Relaxed surfaces of CuCdIn4 (I422)

Miller indices refer to the conventional cell with roughly a = 6.8 Å, c = 5.6 Å. A slab's termination, or an adsorbate's site, needn't be the most stable one. Unless it was free, the lattice is the bulk crystal's, which may come from another functional.

A (211) slab (5 Cd, 5 Cu and 20 In atoms), relaxed in r2SCAN+rVV10 with the first 8 atoms held:
30
Lattice="5.6029 0 0 -1.5991 8.6708 0 0 0 26.4949" pbc="T T F"
Cd 0 2.758 11.228
Cu 4.268 0.787 12.574
In 1.483 4.746 12.832
In 4.136 6.96 13.149
In 1.467 1.314 13.346
In 4.12 3.528 13.663
Cd 1.335 7.487 13.92
Cu 0 5.516 15.267
In 3.496 2.026 7.304
Cd 2.705 7.891 7.61
In 2.714 4.904 7.68
In -0.074 6.359 8.068
In 0.599 2.663 8.248
Cu 2.001 0.272 8.694
Cu 1.24 4.761 10.059
In 3.981 8.531 10.344
In 2.854 2.117 10.476
In 3.945 5.201 10.552
In 1.245 7.359 10.844
In 4.453 0.965 15.375
In 1.464 3.179 15.771
In 2.869 6.014 16.043
In -0.248 8.239 16.22
Cd 4.392 3.68 16.964
Cu 2.829 1.552 17.412
In 0.411 5.919 18.287
In 2.615 8.038 18.277
In 1.644 3.321 19.106
Cd 1.272 0.213 19.16
In 4.452 2.183 19.636

A (100) slab (5 Cd, 5 Cu and 20 In atoms), relaxed in r2SCAN+rVV10:
30
Lattice="5.4691 0 0 0 6.9159 0 0 0 30.3477" pbc="T T F"
In 3.587 1.23 7.306
In 1.882 5.686 7.306
Cd 0 3.458 7.806
Cu 2.735 3.458 8.629
In 1.179 1.141 9.3
In 4.29 5.775 9.3
In 4.186 2.414 10.663
In 1.283 4.502 10.663
Cd 2.735 0 11.583
Cu 0 0 11.702
In 1.392 2.341 12.796
In 4.077 4.575 12.796
In 4.118 1.041 14.06
In 1.351 5.875 14.06
Cd 0 3.458 15.174
Cu 2.735 3.458 15.174
In 1.351 1.041 16.287
In 4.118 5.875 16.287
In 4.077 2.341 17.551
In 1.392 4.575 17.551
Cu 0 0 18.646
Cd 2.735 0 18.764
In 1.283 2.414 19.684
In 4.186 4.502 19.684
In 4.29 1.141 21.048
In 1.179 5.775 21.048
Cu 2.735 3.458 21.719
Cd 0 3.458 22.541
In 1.882 1.23 23.041
In 3.587 5.686 23.041

A (110) slab (3 Cd, 3 Cu and 12 In atoms), relaxed in r2SCAN+rVV10 with the first 6 atoms held:
18
Lattice="5.4691 0 0 -2.7345 4.8903 0 0 0 27.5405" pbc="T T F"
In 1.367 2.445 12.08
Cu 0 0 13.015
Cd 2.735 0 13.015
In -1.367 2.445 13.95
In 1.367 0.935 15.46
In 1.367 3.955 15.46
In -1.367 2.445 7.517
Cd 0 0 7.828
Cu 2.735 0 8.507
In 1.367 2.445 9.035
In 4.206 0.927 10.61
In -1.471 3.964 10.61
In -1.367 2.445 17.067
Cu 2.735 0 17.726
Cd 0 0 17.944
In 1.367 2.445 19.09
In 3.963 0.896 20.414
In -1.229 3.994 20.414

A (112) slab (5 Cd, 5 Cu and 20 In atoms), relaxed in r2SCAN+rVV10 with the first 8 atoms held:
30
Lattice="5.6029 0 0 0 9.7805 0 0 0 25.4012" pbc="T T F"
In 5.487 7.335 11.051
In 3.855 2.445 11.963
Cu 5.338 0 12.701
Cd 5.338 4.89 12.701
In 2.537 5.825 12.701
In 2.537 8.846 12.701
In 1.219 2.445 13.438
In 5.19 7.335 14.35
Cd 2.08 4.856 7.355
In 0.779 1.897 7.645
In 4.863 5.532 7.815
In 0.136 8.412 7.941
Cu 2.339 9.745 8.469
In 3.691 2.582 8.601
In 2.64 7.19 9.499
Cd 4.172 0.024 10.244
In 1.078 4.151 10.167
Cu 3.862 4.835 10.414
In 1.248 1.1 10.683
In 3.826 1.1 14.718
Cu 1.212 4.835 14.987
Cd 0.902 0.024 15.157
In 3.996 4.151 15.234
In 2.434 7.19 15.902
In 1.383 2.582 16.801
Cu 2.735 9.745 16.933
In 4.938 8.412 17.46
In 0.211 5.532 17.587
In 4.295 1.897 17.756
Cd 2.994 4.856 18.046

A (210) slab (7 Cd, 7 Cu and 28 In atoms), relaxed in r2SCAN+rVV10 with the first 16 atoms held:
42
Lattice="5.4691 0 0 0 15.4644 0 0 0 24.6139" pbc="T T F"
In 1.367 5.708 10.647
Cu 0 3.093 10.76
Cd 2.735 3.093 10.76
In 1.367 0.478 10.874
In 1.367 12.258 11.238
In 4.102 14.032 11.829
In 4.102 10.347 12.193
Cd 0 7.732 12.307
Cu 2.735 7.732 12.307
In 4.102 5.117 12.421
In 4.102 1.433 12.785
In 1.367 3.206 13.376
In 1.367 14.987 13.74
Cu 0 12.372 13.853
Cd 2.735 12.372 13.853
In 1.367 9.756 13.967
Cd 2.869 9.497 7.334
In 1.86 4.401 7.485
In 0.998 7.222 7.612
In 1.312 11.945 7.92
Cu 5.453 9.585 8.111
In 3.069 0.736 8.245
In 0.309 1.978 8.26
In 4.45 4.763 8.818
Cd 5.302 14.283 8.897
In 4.059 11.51 9.347
Cu 2.613 13.84 9.445
In 3.984 7.676 9.563
In 1.511 9.311 10.307
In 1.511 6.153 14.307
In 3.984 7.788 15.051
Cu 2.613 1.625 15.168
In 4.059 3.954 15.266
Cd 5.302 1.181 15.717
In 4.45 10.701 15.795
In 0.309 13.487 16.354
In 3.069 14.729 16.369
Cu 5.453 5.879 16.503
In 1.312 3.519 16.694
In 0.998 8.242 17.002
In 1.86 11.063 17.129
Cd 2.869 5.967 17.28

A (110) slab (3 Cd, 3 Cu and 12 In atoms), relaxed in r2SCAN+rVV10:
18
Lattice="5.4691 0 0 -2.7345 4.8903 0 0 0 29.0508" pbc="T T F"
In 0.297 1.794 7.945
In 3.017 3.091 7.957
Cd 3.036 0.001 9.221
Cu 0.306 0.002 9.938
In -1.06 2.446 10.736
In 1.764 0.911 12.023
In 1.583 3.978 12.02
In -1.067 2.443 13.717
Cd 0.305 0 14.525
Cu 3.038 0 14.525
In 1.668 2.447 15.333
In 4.318 0.912 17.031
In -0.971 3.98 17.028
In 1.674 2.444 18.315
Cu -2.429 4.888 19.113
Cd 0.302 4.889 19.83
In 0.283 1.799 21.094
In 3.031 3.097 21.106

A (310) slab (5 Cd, 5 Cu and 20 In atoms), relaxed in r2SCAN+rVV10:
30
Lattice="5.4691 0 0 -2.7345 10.935 0 0 0 23.9641" pbc="T T F"
In -2.114 10.712 7.134
In 0.468 9.026 7.155
Cd 2.844 1.968 7.547
In 3.043 7.272 7.505
In 1.451 4.577 7.644
Cu 0.067 2.207 8.142
In 4.233 4.306 9.208
In 4.12 0.059 9.481
Cd 0.505 6.815 9.465
In -1.198 9.226 9.945
Cu 3.235 6.682 10.202
In 1.621 1.97 10.32
In 1.831 4.75 11.457
Cu 2.916 0.024 11.986
In 4.353 2.689 12.02
In 1.645 8.213 11.963
Cd -2.538 10.919 11.988
In -0.905 6.175 12.488
Cu 0.494 4.251 13.746
In -1.086 8.953 13.657
In 1.543 1.71 14.011
Cd 3.231 4.133 14.504
In 1.383 10.86 14.486
In 1.481 6.636 14.755
Cu 2.793 8.738 15.82
In -1.295 6.373 16.32
In 0.302 3.668 16.436
Cd 0.11 8.976 16.452
In 0.611 0.232 16.829
In 3.206 1.902 16.8

A (312) slab (7 Cd, 7 Cu and 28 In atoms), relaxed in r2SCAN+rVV10 with the first 14 atoms held:
42
Lattice="5.6029 0 0 -0.2645 13.6676 0 0 0 25.9336" pbc="T T F"
Cd 2.934 0.165 11.259
Cu 0 6.999 11.259
In -0.149 9.901 11.786
In 2.801 7.668 11.912
In 1.467 4.663 12.314
In 4.417 2.43 12.439
Cd 4.268 5.332 12.967
Cu 1.335 12.166 12.967
In 1.45 1.4 13.494
In 4.136 12.835 13.62
In 2.801 9.83 14.022
In 0.149 7.596 14.147
Cu 2.934 3.665 14.675
Cd 0 10.498 14.675
In 3.019 2.655 7.403
Cd 0.179 3.674 7.521
In 0.237 0.655 7.731
In 2.77 13.158 8.198
In -0.08 11.124 8.252
Cu 2.803 10.556 8.411
In 4.025 8.112 8.944
In 1.465 5.742 9.19
Cd 1.211 8.668 9.35
Cu 4.33 1.927 9.794
In 4.188 4.753 9.929
In 1.426 2.481 10.205
In -0.128 13.056 10.7
In 2.748 10.875 11.003
In 2.78 6.582 15.146
In 0.334 4.431 15.398
In 4.494 1.449 15.542
In 1.665 12.807 15.537
Cu 4.156 8.802 16.129
Cd 1.82 2.24 16.804
In 0.088 6.967 17.384
In 2.245 10.159 17.447
Cu 0.377 0.125 17.493
In 3.632 4.542 17.483
In 5.121 11.189 17.543
Cd 2.833 7.322 18.065
In 2.863 13.273 18.277
In 4.905 2.179 18.717
